Relaxed structures from a DFT study of an O vacancy near the interface of amorphous Al2O3 on amorphous SiO2

They can include metastable forms and reference structures, such as a clean host or a free molecule. Learned potentials proposed many of the starting structures, and made any amorphous part.

A periodic cell (Al52O147Si35, charge +1, net moment 1 μB), relaxed in HSE06:
234
Lattice="11 0 0 0 11 0 0 0 24.3453" pbc="T T T"
Al 2.394 8.434 0.019
Al 5.385 1.021 0.104
Al 2.511 2.904 0.117
O 2.901 6.343 0.196
Si 7.144 7.426 0.264
O 4.192 8.738 0.342
O 1.045 1.971 0.377
O 4.079 2.147 0.495
Si 8.922 5.173 0.464
Al 6.026 4.825 0.593
O 2.367 10.321 0.582
Al 0.858 0.235 0.75
Al 10.532 2.832 0.887
O 9.492 1.538 1.242
O 7.671 4.373 1.188
O 6.08 6.557 1.189
Al 9.881 7.762 1.21
O 8.124 8.32 1.249
Al 3.832 10.067 1.563
O 5.174 0.205 1.719
O 9.575 6.057 1.704
O 1.879 8.016 1.667
O 2.637 3.678 1.753
Al 2.402 6.346 1.918
O 5.45 4.082 2.06
Al 4.178 2.939 2.161
O 10.925 3.584 2.444
O 0.643 10.877 2.511
Al 8.524 1.296 2.608
O 10.553 8.514 2.588
Al 7.468 9.105 2.819
Al 1.291 9.202 2.85
O 7.531 10.851 2.81
Al 5.448 6.788 2.915
Al 7.134 4.123 3.02
O 1.227 5.569 2.981
O 5.881 8.452 3.008
O 7.094 2.28 3.132
Al 10.316 5.164 3.077
O 3.099 9.891 3.149
Al 5.94 0.867 3.249
Al 1.544 3.721 3.173
O 3.7 6.473 3.169
O 4.388 1.969 3.614
O 8.751 4.42 3.741
Al 0.314 0.866 3.919
O 6.31 5.579 3.919
O 9.627 1.42 4.009
O 1.559 2.077 4.017
O 8.462 8.398 4.076
Al 10.248 7.968 4.304
O 2.824 4.077 4.382
O 10.251 6.233 4.493
O 1.016 8.541 4.481
Al 3.023 5.767 4.732
Al 3.888 10.299 4.656
O 5.571 10.847 4.681
Al 3.139 2.36 4.98
O 0.271 10.863 5.43
Al 9.404 2.41 5.456
Al 9.151 5.128 5.457
O 3.019 0.55 5.572
O 10.665 3.622 5.613
O 3.559 8.82 5.596
Al 6.187 5.905 5.737
Al 7.801 8.164 5.711
O 4.362 5.731 5.834
O 7.949 6.374 5.887
Al 1.889 8.338 5.946
O 8.277 3.599 6.094
O 1.956 6.586 6.104
O 6.064 7.71 6.127
O 7.972 9.969 6.117
O 9.944 8.402 6.17
Al 6.513 10.997 6.229
Al 9.702 10.382 6.399
Al 1.627 0.149 6.539
O 9.563 1.181 6.701
O 6.557 1.601 6.723
O 3.419 3.015 6.688
Al 4.709 8.507 6.875
O 6.039 4.553 7.002
Al 7.045 3.143 7.194
O 9.934 5.533 7.182
O 5.586 9.968 7.246
Al 10.734 3.997 7.323
Al 4.298 4.552 7.261
O 1.685 9.529 7.329
Al 10.039 7.228 7.531
O 1.277 1.413 7.698
O 1.386 4.259 7.775
Al 1.848 5.947 7.809
Al 2.44 2.839 8.247
O 10.058 10.385 8.182
Al 10.556 1.168 8.285
O 3.516 5.861 8.337
O 0.591 7.096 8.429
O 10.007 2.882 8.522
O 3.959 8.749 8.496
O 8.791 7.971 8.581
O 7.269 3.27 9.001
O 4.193 3.605 8.972
Al 2.409 9.391 9.001
Al 5.643 9.637 8.985
Al 7.488 6.91 9.228
Al 8.84 9.637 9.222
O 7.281 10.431 9.28
O 5.01 0.155 9.693
O 6.148 8.025 9.681
Al 8.838 3.052 9.829
Al 5.738 3.677 9.846
O 1.875 2.732 9.947
O 2.437 10.855 9.975
O 10.899 0.92 10.166
Al 3.66 5.367 10.15
O 1.733 5.473 10.189
Al 0.713 6.921 10.235
O 1.89 8.266 10.342
Al 6.612 0.692 10.428
O 5.535 5.301 10.422
O 8.406 1.422 10.593
Al 1.614 1.236 10.832
O 9.336 9.923 10.849
O 9.759 4.037 10.927
O 7.753 6.704 10.992
Si 9.662 0.435 11.141
O 5.921 2.409 11.103
O 3.969 6.899 11.13
O 10.288 7.267 11.076
Al 4.012 10.828 11.104
Al 5.829 6.989 11.221
Al 1.487 3.959 11.283
O 3.291 4.146 11.685
Si 2.92 8.016 11.653
O 3.697 9.346 11.922
O 5.875 10.927 11.884
Si 9.001 7.083 12.012
O 3.091 0.999 12.057
O 0.898 2.329 12.205
O 7.616 3.921 12.22
Si 9.184 4.303 12.431
Si 6.418 2.96 12.615
O 0.873 4.954 12.6
O 9.977 0.734 12.675
O 1.962 7.383 12.766
O 6.016 7.711 12.799
O 9.226 5.797 12.963
O 8.551 8.254 13.024
Si 10.736 2.022 13.335
O 5.297 3.871 13.322
Si 3.685 4.034 13.28
Si 6.115 0.226 13.463
O 6.883 1.673 13.473
O 9.76 3.272 13.501
Si 1.613 5.989 13.564
Si 3.247 1.11 13.698
Si 7.099 8.386 13.773
O 3.113 2.691 14
O 3.049 5.318 14.029
O 4.674 0.505 14.126
O 6.892 9.991 14.083
O 2.151 0.207 14.439
O 0.111 1.645 14.836
O 0.651 6.415 14.755
O 7.103 7.718 15.239
Si 1.079 0.603 15.595
Si 10.983 6.52 16.206
O 0.309 10.33 16.154
O 9.803 5.432 16.429
O 10.347 7.988 16.449
O 1.838 1.343 16.779
Si 6.894 7.84 16.835
O 5.415 7.305 17.209
O 1.164 6.272 17.26
Si 10.713 9.325 17.273
O 7.127 9.415 17.277
O 8.17 1.186 17.579
O 7.804 6.719 17.558
O 1.721 3.746 17.682
Si 8.848 5.511 17.746
O 8.198 4.01 17.927
O 3.222 8.314 17.911
O 9.474 9.994 18.034
Si 1.883 2.217 18.116
Si 7.986 10.59 18.055
Si 1.887 5.244 18.248
O 3.446 5.687 18.251
Si 4.244 7.108 18.274
O 0.734 8.964 18.453
Si 8.023 2.519 18.565
O 3.317 1.993 18.831
O 9.764 6.046 18.974
Si 2.232 8.983 18.988
O 0.767 1.682 19.185
O 6.539 2.283 19.202
O 2.65 10.501 19.225
O 7.299 10.766 19.522
O 1.143 5.261 19.694
O 9.072 2.438 19.821
O 4.753 7.253 19.824
Si 3.348 0.774 19.897
Si 6.352 0.949 20.122
O 4.851 0.401 20.207
Si 10.694 5.74 20.264
O 2.383 8.115 20.346
Si 0.817 1.37 20.793
Si 3.712 7.513 21.046
O 9.769 4.697 21.066
O 2.402 1.202 21.166
Si 9.61 3.128 21.197
O 10.992 0.089 21.304
O 10.995 6.849 21.364
O 6.655 1.339 21.631
O 0.1 2.594 21.552
O 3.417 6.2 21.922
O 4.348 8.622 22.037
O 9.909 8.964 22.15
O 8.6 2.834 22.418
Si 10.11 10.504 22.546
Si 0.013 7.862 22.602
O 8.688 0.232 22.73
Si 7.736 1.523 22.794
O 1.514 8.367 22.915
O 2.524 4.074 23.241
Si 3.462 5.369 23.302
Si 5.076 9.16 23.336
O 5.14 10.73 23.363
O 6.486 8.38 23.532
O 4.989 4.917 23.612
O 8.022 6.234 23.92
O 10.506 7.321 24.045
O 10.82 10.504 23.982
O 6.905 1.756 24.158
O 10.013 4.184 24.263

A periodic cell (Al52O147Si35), relaxed in HSE06:
234
Lattice="11 0 0 0 11 0 0 0 24.3453" pbc="T T T"
Al 2.371 8.451 0.039
Al 5.36 1.025 0.117
Al 2.484 2.911 0.14
O 2.879 6.346 0.217
Si 7.117 7.432 0.268
O 4.17 8.744 0.349
O 1.018 1.971 0.374
O 4.058 2.158 0.501
Si 8.886 5.175 0.452
Al 5.985 4.832 0.598
O 2.353 10.326 0.6
Al 0.84 0.239 0.768
Al 10.5 2.83 0.882
O 9.455 1.538 1.233
O 7.633 4.376 1.17
O 6.051 6.561 1.188
Al 9.852 7.77 1.225
O 8.096 8.327 1.251
Al 3.821 10.059 1.592
O 5.147 0.215 1.729
O 9.545 6.06 1.682
O 1.866 8.027 1.686
O 2.612 3.671 1.775
Al 2.378 6.352 1.941
O 5.417 4.093 2.067
Al 4.153 2.939 2.177
O 10.899 3.574 2.431
O 0.617 10.885 2.524
Al 8.499 1.298 2.612
O 10.535 8.532 2.592
Al 7.429 9.113 2.829
O 7.5 10.857 2.814
Al 5.42 6.8 2.924
Al 1.272 9.214 2.871
Al 7.11 4.131 3.016
Al 10.296 5.166 3.049
O 1.185 5.563 2.952
O 5.831 8.472 2.959
O 7.067 2.288 3.118
Al 1.507 3.72 3.196
O 3.673 6.472 3.193
O 3.069 9.903 3.168
Al 5.915 0.873 3.272
O 4.372 1.977 3.63
O 8.729 4.432 3.711
Al 0.294 0.876 3.939
O 6.309 5.599 3.91
O 9.599 1.417 4.008
O 1.566 2.062 3.991
O 8.424 8.396 4.072
Al 10.223 7.998 4.314
O 2.772 4.089 4.414
O 10.212 6.265 4.425
O 1.001 8.561 4.503
Al 3.845 10.312 4.685
O 5.532 10.829 4.681
Al 3.019 5.771 4.781
Al 3.122 2.359 4.997
Al 9.39 2.438 5.443
Al 9.14 5.17 5.419
O 10.715 3.591 5.475
O 0.226 10.899 5.46
O 2.963 0.55 5.598
O 3.558 8.828 5.611
Al 6.193 5.915 5.737
Al 7.821 8.183 5.737
O 4.377 5.714 5.838
O 7.951 6.388 5.929
Al 1.889 8.358 5.969
O 8.294 3.65 6.074
O 1.983 6.612 6.142
O 6.061 7.723 6.073
O 7.97 10 6.093
O 9.915 8.413 6.161
Al 6.491 10.988 6.225
Al 9.668 10.463 6.442
Al 1.567 0.176 6.598
O 6.543 1.626 6.575
O 9.508 1.263 6.738
O 3.473 2.98 6.684
Al 4.724 8.502 6.878
O 6.07 4.564 6.991
O 10.105 5.572 6.989
Al 7.054 3.124 7.16
Al 10.888 4.029 7.154
Al 4.332 4.533 7.277
O 5.628 9.94 7.276
O 1.688 9.542 7.351
Al 10.096 7.221 7.508
O 1.217 1.486 7.698
O 1.504 4.28 7.699
Al 1.913 5.968 7.884
Al 2.475 2.831 8.246
O 10.04 10.457 8.187
Al 10.456 1.334 8.36
O 10.031 3.136 8.418
O 3.595 5.854 8.352
O 0.615 7.095 8.454
O 3.984 8.699 8.502
O 8.878 7.916 8.59
O 7.285 3.193 8.945
O 4.227 3.577 8.966
Al 2.447 9.384 9.015
Al 5.741 9.486 9.011
Al 7.78 6.669 9.331
Al 8.943 9.572 9.267
Al 8.83 4.152 9.358
O 7.34 10.25 9.366
O 6.262 7.776 9.525
O 5.085 0.016 9.712
Al 5.793 3.591 9.846
O 1.899 2.734 9.931
O 2.45 10.868 9.951
O 1.77 5.469 10.146
O 10.841 1.007 10.164
Al 3.735 5.327 10.156
Al 0.73 6.911 10.267
O 1.929 8.241 10.344
O 5.595 5.224 10.436
Al 6.681 0.562 10.506
Al 1.586 1.235 10.807
O 9.586 9.817 10.839
O 8.296 1.148 10.894
O 9.756 4.153 10.872
O 5.901 2.355 11.118
O 7.807 6.752 11.12
O 4.035 6.879 11.107
Al 4.041 10.815 11.109
Si 9.666 0.37 11.186
Al 5.911 6.942 11.178
O 10.351 7.224 11.19
Al 1.502 3.957 11.263
Si 2.975 7.983 11.641
O 3.305 4.146 11.68
O 3.704 9.331 11.913
O 5.811 10.897 11.948
O 3.086 0.968 12.058
Si 9.066 7.059 12.134
O 0.939 2.358 12.18
O 7.582 3.948 12.23
Si 9.16 4.275 12.371
Si 6.427 2.929 12.598
O 0.907 4.962 12.583
O 10.191 0.605 12.695
O 6.038 7.755 12.745
O 2.034 7.357 12.772
O 9.25 5.733 13.038
O 8.599 8.229 13.145
Si 10.778 1.994 13.292
O 5.301 3.835 13.327
Si 3.7 4.004 13.274
O 9.729 3.182 13.386
Si 6.096 0.225 13.504
O 6.857 1.669 13.519
Si 1.653 5.971 13.559
Si 3.242 1.086 13.693
Si 7.093 8.392 13.773
O 3.107 2.668 13.994
O 3.07 5.282 14.045
O 6.901 9.994 14.112
O 4.653 0.482 14.184
O 2.132 0.195 14.439
O 0.152 1.73 14.832
O 0.694 6.407 14.759
O 7.016 7.704 15.236
Si 1.064 0.634 15.574
O 0.252 10.382 16.138
Si 0 6.525 16.19
O 9.819 5.44 16.429
O 10.367 7.997 16.423
O 1.837 1.329 16.785
Si 6.865 7.83 16.829
Si 10.699 9.344 17.242
O 1.155 6.283 17.28
O 5.407 7.275 17.255
O 7.097 9.407 17.276
O 7.807 6.723 17.537
O 8.163 1.181 17.574
O 1.693 3.744 17.687
Si 8.851 5.519 17.732
O 8.206 4.012 17.919
O 3.21 8.3 17.919
O 9.447 9.971 18.024
Si 7.966 10.581 18.041
Si 1.869 2.212 18.109
Si 1.863 5.239 18.259
O 3.424 5.673 18.284
Si 4.224 7.093 18.3
O 0.728 9.001 18.425
Si 8.022 2.519 18.551
O 3.301 2.005 18.835
O 9.747 6.057 18.979
Si 2.218 8.99 18.979
O 0.756 1.671 19.181
O 6.537 2.289 19.192
O 2.659 10.501 19.222
O 7.282 10.765 19.511
O 1.115 5.252 19.705
O 9.066 2.435 19.814
Si 3.339 0.781 19.895
O 4.717 7.25 19.854
Si 6.346 0.955 20.112
O 4.843 0.418 20.206
Si 10.668 5.741 20.271
O 2.345 8.127 20.346
Si 0.806 1.379 20.79
O 9.73 4.699 21.064
Si 3.667 7.524 21.064
O 2.389 1.199 21.164
Si 9.598 3.127 21.191
O 10.966 0.114 21.314
O 10.976 6.838 21.383
O 0.101 2.619 21.534
O 6.655 1.339 21.619
O 3.367 6.212 21.94
O 4.31 8.636 22.046
O 9.911 8.972 22.137
O 8.604 2.809 22.417
Si 0.002 7.867 22.61
Si 10.097 10.508 22.554
O 8.662 0.211 22.747
Si 7.721 1.512 22.797
O 1.507 8.365 22.923
O 2.49 4.08 23.261
Si 3.426 5.377 23.319
Si 5.049 9.168 23.344
O 5.122 10.738 23.366
O 6.457 8.384 23.531
O 4.957 4.924 23.609
O 7.996 6.248 23.911
O 10.814 10.508 23.984
O 6.878 1.758 24.149
O 10.487 7.35 24.055
O 9.976 4.182 24.255

A periodic cell (Al52O147Si35, charge -1, net moment 1 μB), relaxed in HSE06:
234
Lattice="11 0 0 0 11 0 0 0 24.3453" pbc="T T T"
Al 2.358 8.659 0.04
Al 2.513 2.928 0.147
Al 5.333 0.986 0.154
Si 7.119 7.413 0.196
O 2.957 6.183 0.265
O 4.179 8.661 0.272
O 1.048 1.986 0.377
Si 8.897 5.169 0.424
O 4.078 2.168 0.523
Al 5.999 4.81 0.578
O 2.516 10.359 0.664
Al 0.995 0.256 0.794
Al 10.515 2.829 0.873
O 7.646 4.371 1.143
O 6.069 6.553 1.144
O 9.414 1.577 1.178
Al 9.82 7.793 1.218
O 8.056 8.349 1.18
O 9.531 6.073 1.647
O 1.862 8.037 1.627
O 5.166 0.206 1.762
O 2.622 3.69 1.775
Al 4.09 9.798 1.754
Al 2.369 6.352 1.906
O 5.425 4.117 2.065
Al 4.157 2.96 2.19
O 10.899 3.582 2.417
O 0.667 10.894 2.51
Al 8.499 1.313 2.58
O 10.495 8.595 2.561
O 5.611 8.613 2.658
Al 7.322 9.155 2.739
Al 5.381 6.841 2.849
O 7.486 10.883 2.789
O 1.174 5.573 2.924
Al 1.288 9.212 2.864
Al 7.107 4.164 3.005
Al 10.301 5.189 3.011
O 7.08 2.316 3.123
Al 1.509 3.731 3.198
O 3.655 6.511 3.178
O 3.088 9.849 3.202
Al 5.914 0.912 3.29
O 4.411 2.03 3.651
O 8.727 4.451 3.689
Al 0.342 0.901 3.924
O 9.625 1.4 3.945
O 1.653 2.05 3.898
O 6.3 5.696 3.866
O 8.216 8.327 3.953
O 10.159 6.319 4.338
Al 10.149 8.058 4.266
O 2.769 4.123 4.421
O 0.984 8.529 4.457
Al 3.819 10.321 4.721
O 5.508 10.855 4.681
Al 3.019 5.809 4.781
Al 3.133 2.384 4.998
Al 9.43 2.409 5.392
O 10.873 3.387 5.411
Al 9.104 5.255 5.363
O 0.281 10.933 5.426
O 2.974 0.582 5.617
O 3.488 8.834 5.628
Al 6.185 5.992 5.726
Al 7.885 8.252 5.727
O 4.369 5.784 5.851
O 7.934 6.422 5.931
O 9.772 8.624 5.92
O 8.386 3.663 6.048
O 6.055 7.798 6.047
Al 1.792 8.349 5.965
O 1.957 6.606 6.118
O 7.877 10.078 6.076
Al 6.44 0.052 6.258
Al 9.64 10.418 6.361
Al 1.573 0.163 6.597
O 9.5 1.232 6.677
O 6.534 1.682 6.665
O 3.478 3.001 6.691
O 10.222 5.503 6.787
O 6.068 4.554 6.888
Al 4.686 8.518 6.862
Al 10.929 3.929 7.055
Al 7.126 3.191 7.154
Al 4.345 4.554 7.275
O 5.509 10.01 7.266
O 1.635 9.522 7.361
O 1.242 1.452 7.718
O 1.498 4.245 7.712
Al 1.859 5.946 7.812
O 10.016 10.455 8.136
Al 2.478 2.818 8.25
Al 9.806 6.479 8.166
Al 10.45 1.274 8.305
O 10.091 3.062 8.371
O 3.53 5.845 8.359
O 0.537 6.931 8.531
O 3.937 8.701 8.493
O 8.775 7.921 8.556
O 7.393 3.405 8.941
O 4.287 3.614 8.975
Al 2.388 9.338 9.018
Al 5.649 9.576 8.999
Al 8.895 9.582 9.182
Al 9.05 4.188 9.335
Al 7.477 6.843 9.26
O 7.291 10.312 9.286
O 5.024 0.077 9.732
O 6.12 7.965 9.72
Al 5.867 3.658 9.843
O 1.942 2.691 9.951
O 2.41 10.802 9.992
O 10.823 0.972 10.143
Al 3.712 5.296 10.162
O 1.794 5.393 10.258
Al 0.736 6.81 10.312
O 1.901 8.184 10.356
Al 6.654 0.572 10.492
O 5.576 5.258 10.479
Al 1.555 1.193 10.79
O 9.512 9.8 10.78
O 8.271 1.148 10.879
O 9.773 4.057 10.929
Si 9.632 0.345 11.146
O 5.932 2.373 11.089
O 7.761 6.705 11.055
Al 4.002 10.778 11.128
O 3.987 6.835 11.17
O 10.34 7.199 11.189
Al 1.53 3.896 11.314
Al 5.843 6.951 11.256
O 3.325 4.072 11.729
Si 2.929 7.951 11.665
O 3.668 9.296 11.948
O 5.803 10.864 11.938
O 3.079 0.941 12.085
Si 9.022 7.021 12.073
O 0.92 2.298 12.184
O 7.572 3.939 12.278
Si 9.154 4.235 12.402
Si 6.428 2.899 12.597
O 10.144 0.568 12.668
O 0.913 4.875 12.659
O 1.988 7.317 12.8
O 6.011 7.687 12.839
O 9.228 5.717 13.013
O 8.572 8.198 13.092
Si 10.747 1.942 13.282
Si 3.704 3.959 13.315
O 9.719 3.148 13.431
O 5.303 3.767 13.373
Si 6.098 0.187 13.491
O 6.869 1.624 13.498
Si 1.655 5.921 13.594
Si 3.247 1.053 13.712
Si 7.105 8.358 13.792
O 3.097 2.629 14.045
O 3.085 5.253 14.079
O 6.898 9.959 14.119
O 4.666 0.455 14.191
O 2.156 0.15 14.478
O 0.132 1.655 14.816
O 0.702 6.36 14.804
O 7.097 7.685 15.268
Si 1.061 0.595 15.577
O 0.258 10.337 16.144
Si 10.992 6.496 16.219
O 10.353 7.967 16.45
O 9.807 5.417 16.465
O 1.795 1.315 16.799
Si 6.883 7.814 16.849
O 5.408 7.269 17.238
O 1.136 6.274 17.326
Si 10.701 9.318 17.256
O 7.103 9.393 17.293
O 8.169 1.17 17.611
O 7.799 6.706 17.593
O 1.716 3.737 17.701
Si 8.848 5.503 17.774
O 3.223 8.308 17.919
O 8.199 3.998 17.963
O 9.454 9.958 18.037
Si 1.872 2.201 18.117
Si 7.973 10.565 18.059
Si 1.866 5.228 18.286
O 3.424 5.673 18.284
Si 4.23 7.091 18.294
O 0.735 8.988 18.437
Si 8.031 2.504 18.596
O 3.312 1.964 18.82
O 9.754 6.041 19.011
Si 2.223 8.969 18.993
O 0.766 1.693 19.208
O 6.555 2.266 19.25
O 2.661 10.474 19.281
O 7.282 10.729 19.524
O 1.121 5.224 19.735
O 9.084 2.429 19.848
O 4.733 7.235 19.843
Si 3.349 0.771 19.915
O 4.852 0.421 20.241
Si 6.368 0.919 20.154
Si 10.678 5.73 20.304
O 2.344 8.062 20.329
Si 0.824 1.404 20.816
O 9.732 4.698 21.099
Si 3.683 7.507 21.059
O 2.41 1.229 21.176
Si 9.595 3.125 21.235
O -0.001 0.126 21.323
O 10.984 6.844 21.398
O 0.102 2.625 21.574
O 6.725 1.24 21.657
O 3.417 6.213 21.963
O 4.31 8.685 21.967
O 9.96 9.003 22.162
O 8.581 2.812 22.443
Si 0.031 7.875 22.628
Si 10.179 10.529 22.601
O 8.757 0.236 22.854
Si 7.747 1.489 22.862
O 1.546 8.358 22.923
O 2.562 4.017 23.194
Si 3.483 5.325 23.318
Si 5.054 9.143 23.293
O 6.452 8.328 23.432
O 5.162 10.707 23.377
O 5.031 4.873 23.546
O 8.018 6.234 23.861
O 10.98 10.517 23.987
O 10.496 7.375 24.061
O 6.856 1.73 24.176
O 10.005 4.189 24.237

A periodic cell (Al52O147Si35, charge -2), relaxed in HSE06:
234
Lattice="11 0 0 0 11 0 0 0 24.3453" pbc="T T T"
Si 7.233 7.466 0.137
Al 2.463 8.739 0.068
Al 5.393 1.001 0.171
Al 2.59 2.962 0.186
O 4.279 8.721 0.263
O 1.115 2.031 0.385
Si 8.952 5.215 0.436
O 3.112 6.167 0.381
O 4.152 2.192 0.533
Al 6.029 4.98 0.669
O 2.576 10.411 0.685
Al 1.065 0.301 0.806
Al 10.593 2.883 0.892
O 7.693 4.443 1.15
O 6.221 6.675 1.098
O 8.188 8.454 1.081
O 9.492 1.624 1.173
Al 9.914 7.828 1.202
O 9.613 6.117 1.657
O 2.031 8.089 1.664
O 5.233 0.232 1.778
O 2.704 3.678 1.827
Al 4.257 9.75 1.837
Al 2.554 6.433 2.019
O 5.488 4.141 2.087
Al 4.251 2.969 2.208
O 0.001 3.636 2.436
Al 8.537 1.356 2.548
O 10.632 8.624 2.527
O 0.757 10.953 2.531
Al 7.43 9.192 2.624
O 5.694 8.706 2.654
O 7.557 10.912 2.778
Al 1.413 9.271 2.875
Al 7.123 4.198 3.041
Al 10.37 5.221 3.018
O 1.3 5.628 2.974
O 7.126 2.334 3.147
Al 1.61 3.797 3.238
O 3.192 9.868 3.25
Al 5.96 0.92 3.319
O 3.748 6.656 3.395
Al 5.49 7.148 3.575
O 4.464 2.053 3.686
O 8.779 4.478 3.685
O 8.319 8.285 3.792
Al 0.383 0.958 3.93
O 9.664 1.438 3.909
O 1.687 2.12 3.979
O 6.316 5.583 4.015
Al 10.267 8.067 4.213
O 10.217 6.33 4.359
O 2.878 4.181 4.484
O 1.067 8.553 4.453
O 5.534 10.87 4.699
Al 3.879 10.259 4.824
Al 3.039 5.87 4.886
Al 3.184 2.39 5.028
O 5.988 7.79 5.27
Al 9.385 2.424 5.351
O 10.808 3.421 5.418
Al 9.115 5.263 5.354
O 0.291 10.958 5.405
Al 7.925 8.253 5.531
O 3.01 0.559 5.66
O 3.521 8.748 5.678
O 9.797 8.642 5.824
Al 6.238 5.946 5.872
O 8.295 3.644 6.022
O 7.959 6.473 5.98
Al 1.823 8.345 5.986
O 7.89 10.039 5.96
O 4.363 6.026 6.066
O 1.889 6.594 6.164
Al 9.639 10.409 6.295
Al 6.433 10.933 6.282
Al 1.57 0.161 6.59
O 9.463 1.219 6.617
O 3.41 3.023 6.724
O 6.497 1.539 6.802
O 5.946 4.406 6.815
O 10.17 5.489 6.813
Al 4.793 8.093 6.804
Al 7.058 3.099 7.142
Al 10.839 3.901 7.074
O 5.574 9.694 7.136
O 1.569 9.519 7.347
Al 4.272 4.569 7.362
O 1.184 1.431 7.719
O 1.393 4.211 7.749
Al 1.711 5.92 7.833
O 9.924 10.428 8.089
Al 9.623 6.433 8.193
Al 10.379 1.233 8.268
Al 2.401 2.805 8.266
O 9.987 3.01 8.362
O 3.368 5.798 8.43
O 3.855 8.661 8.44
O 8.6 7.895 8.506
O 0.38 6.879 8.56
O 7.286 3.413 8.93
Al 7.003 7.06 8.935
Al 5.473 9.537 8.906
O 4.189 3.575 8.991
Al 2.332 9.298 8.983
Al 8.766 9.558 9.109
O 7.167 10.307 9.167
Al 8.952 4.138 9.328
O 4.897 0.062 9.646
Al 5.765 3.634 9.84
O 5.936 8.123 9.928
O 1.838 2.667 9.961
O 2.312 10.76 9.973
O 10.729 0.933 10.119
Al 3.586 5.272 10.208
O 1.66 5.369 10.317
Al 0.636 6.805 10.317
O 1.823 8.153 10.337
Al 6.544 0.523 10.39
O 5.459 5.245 10.438
O 9.372 9.779 10.716
O 8.154 1.127 10.796
Al 1.458 1.154 10.768
O 9.738 3.999 10.907
O 7.606 6.651 10.889
Si 9.508 0.319 11.09
O 5.809 2.326 11.053
O 10.195 7.166 11.11
Al 3.908 10.737 11.075
O 3.889 6.789 11.221
Al 1.401 3.859 11.329
Al 5.77 6.915 11.273
O 3.223 4.039 11.722
Si 2.836 7.926 11.658
Si 8.838 6.975 11.927
O 5.707 10.82 11.859
O 2.998 0.92 12.039
O 3.555 9.28 11.955
O 0.815 2.238 12.186
O 7.493 3.854 12.186
Si 9.064 4.196 12.357
Si 6.34 2.836 12.545
O 9.983 0.547 12.629
O 0.824 4.808 12.72
O 1.863 7.284 12.772
O 9.07 5.695 12.914
O 5.92 7.535 12.915
O 8.443 8.159 12.974
Si 10.619 1.897 13.262
O 5.235 3.724 13.336
Si 3.635 3.931 13.295
Si 6.002 0.126 13.416
O 6.782 1.56 13.443
O 9.619 3.13 13.42
Si 1.587 5.891 13.591
Si 3.164 1.027 13.662
Si 7.033 8.291 13.775
O 3.028 2.6 14.023
O 4.578 0.41 14.13
O 3.033 5.235 14.059
O 6.78 9.895 14.06
O 2.068 0.139 14.438
O 0.001 1.587 14.797
O 0.679 6.358 14.826
O 7.143 7.692 15.285
Si 0.999 0.592 15.557
O 0.259 10.33 16.192
Si 0.018 6.499 16.259
O 9.846 5.412 16.521
O 10.373 7.963 16.508
O 1.758 1.362 16.735
Si 6.929 7.827 16.865
O 1.188 6.285 17.34
O 5.458 7.28 17.265
Si 10.728 9.312 17.314
O 7.155 9.41 17.308
O 8.231 1.18 17.646
O 7.847 6.728 17.624
O 1.763 3.748 17.696
Si 8.89 5.524 17.828
O 3.269 8.298 17.941
O 8.241 4.02 18.012
Si 1.896 2.201 18.078
O 9.492 9.952 18.11
Si 8.016 10.575 18.096
Si 1.913 5.232 18.297
O 3.474 5.669 18.297
Si 4.281 7.087 18.323
O 0.783 8.982 18.475
Si 8.086 2.518 18.63
O 3.348 1.931 18.744
Si 2.277 8.96 19.022
O 9.802 6.075 19.058
O 0.805 1.693 19.182
O 6.604 2.285 19.265
O 2.721 10.465 19.29
O 7.313 10.745 19.552
O 1.162 5.214 19.74
Si 3.397 0.784 19.888
O 9.137 2.443 19.879
O 4.782 7.219 19.869
O 4.898 0.465 20.249
Si 6.416 0.949 20.184
Si 10.737 5.74 20.343
O 2.408 8.056 20.354
Si 0.878 1.434 20.797
O 2.466 1.269 21.139
O 9.769 4.716 21.126
Si 3.753 7.524 21.104
O 0.049 0.168 21.319
Si 9.661 3.14 21.265
O 0.101 6.832 21.439
O 0.189 2.675 21.546
O 6.79 1.291 21.675
O 3.496 6.258 22.042
O 4.398 8.732 21.951
O 10.099 9.006 22.157
O 8.69 2.779 22.487
Si 0.174 7.892 22.649
Si 10.254 10.539 22.602
O 8.802 0.192 22.828
Si 7.823 1.47 22.892
O 1.687 8.396 22.931
O 2.634 4.064 23.242
Si 5.15 9.19 23.281
Si 3.587 5.351 23.394
O 6.564 8.4 23.371
O 5.227 10.759 23.35
O 5.127 4.88 23.579
O 8.196 6.316 23.818
O 0.05 10.568 23.985
O 10.675 7.412 24.091
O 6.955 1.681 24.217
O 10.066 4.23 24.259
